Relaxed crystal structures

Cu2ZnSnS4 (Pmn21), relaxed in r2SCAN:
{"group": "Pmn2_1", "cell": {"a": 7.606, "b": 6.615, "c": 6.305}, "sites": [["Cu", "4b", 0.2508, 0.1682, 0], ["Zn", "2a", 0, 0.3341, 0.4952], ["Sn", "2a", 0, 0.6639, 0.9957], ["S", "2a", 0, 0.3177, 0.8669], ["S", "2a", 0, 0.6711, 0.383], ["S", "4b", 0.2432, 0.1554, 0.3626]]}

Ag2CuPSe4 (Pmn21), relaxed in r2SCAN:
{"group": "Pmn2_1", "cell": {"a": 7.574, "b": 7.331, "c": 6.599}, "sites": [["Ag", "4b", 0.2041, 0.2119, 0], ["Cu", "2a", 0, 0.3316, 0.3792], ["P", "2a", 0, 0.684, 0.9703], ["Se", "2a", 0, 0.429, 0.7891], ["Se", "2a", 0, 0.6509, 0.3079], ["Se", "4b", 0.2595, 0.1482, 0.386]]}

AgCu2PSe4 (Pmn21), relaxed in r2SCAN:
{"group": "Pmn2_1", "cell": {"a": 8.057, "b": 6.651, "c": 6.504}, "sites": [["Cu", "4b", 0.2467, 0.1797, 0], ["Ag", "2a", 0, 0.3548, 0.4945], ["P", "2a", 0, 0.6831, 0.9913], ["Se", "2a", 0, 0.3553, 0.8985], ["Se", "2a", 0, 0.7203, 0.3379], ["Se", "4b", 0.2728, 0.1597, 0.3667]]}

Cu2AuPSe4 (Pmn21), relaxed in r2SCAN:
{"group": "Pmn2_1", "cell": {"a": 7.96, "b": 6.657, "c": 6.517}, "sites": [["Cu", "4b", 0.2493, 0.1759, 0], ["Au", "2a", 0, 0.3531, 0.5093], ["P", "2a", 0, 0.6811, 0.9912], ["Se", "2a", 0, 0.351, 0.8979], ["Se", "2a", 0, 0.7066, 0.3391], ["Se", "4b", 0.2683, 0.1618, 0.3667]]}

Ag2CuSbS4 (Pmn21), relaxed in r2SCAN:
{"group": "Pmn2_1", "cell": {"a": 7.651, "b": 7.094, "c": 6.599}, "sites": [["Ag", "4b", 0.244, 0.1741, 0], ["Cu", "2a", 0, 0.3407, 0.4787], ["Sb", "2a", 0, 0.6638, 0.9866], ["S", "2a", 0, 0.3628, 0.8267], ["S", "2a", 0, 0.64, 0.3471], ["S", "4b", 0.241, 0.1688, 0.3825]]}

AgCu2PSe3S (Pmn21), relaxed in r2SCAN:
{"group": "Pmn2_1", "cell": {"a": 7.933, "b": 6.603, "c": 6.384}, "sites": [["Cu", "4b", 0.2595, 0.1861, 0], ["Ag", "2a", 0, 0.372, 0.5038], ["P", "2a", 0, 0.6874, 0.0093], ["Se", "2a", 0, 0.3579, 0.9128], ["S", "2a", 0, 0.7215, 0.3359], ["Se", "4b", 0.2706, 0.1608, 0.3755]]}

AgCu2PSe3S (Pmn21), relaxed in r2SCAN:
{"group": "Pmn2_1", "cell": {"a": 7.962, "b": 6.486, "c": 6.457}, "sites": [["Cu", "4b", 0.236, 0.1916, 0], ["Ag", "2a", 0, 0.3518, 0.518], ["P", "2a", 0, 0.6745, 0.9942], ["S", "2a", 0, 0.3636, 0.909], ["Se", "2a", 0, 0.7207, 0.3414], ["Se", "4b", 0.272, 0.1616, 0.3697]]}

Ag2CuAsS4 (Pc), relaxed in r2SCAN:
{"group": "Pn", "cell": {"a": 7.887, "b": 6.608, "c": 6.447, "beta": 89.77}, "sites": [["Ag", "2a", 0.25, 0.178, 0], ["Cu", "2a", 0.756, 0.1838, -0.0106], ["Ag", "2a", -0.0004, 0.3472, 0.4859], ["As", "2a", 0.0023, 0.6818, -0.0159], ["S", "2a", 0.9862, 0.363, 0.8794], ["S", "2a", 0.0197, 0.7006, 0.3261], ["S", "2a", 0.2722, 0.148, 0.3874], ["S", "2a", 0.7301, 0.1787, 0.3416]]}
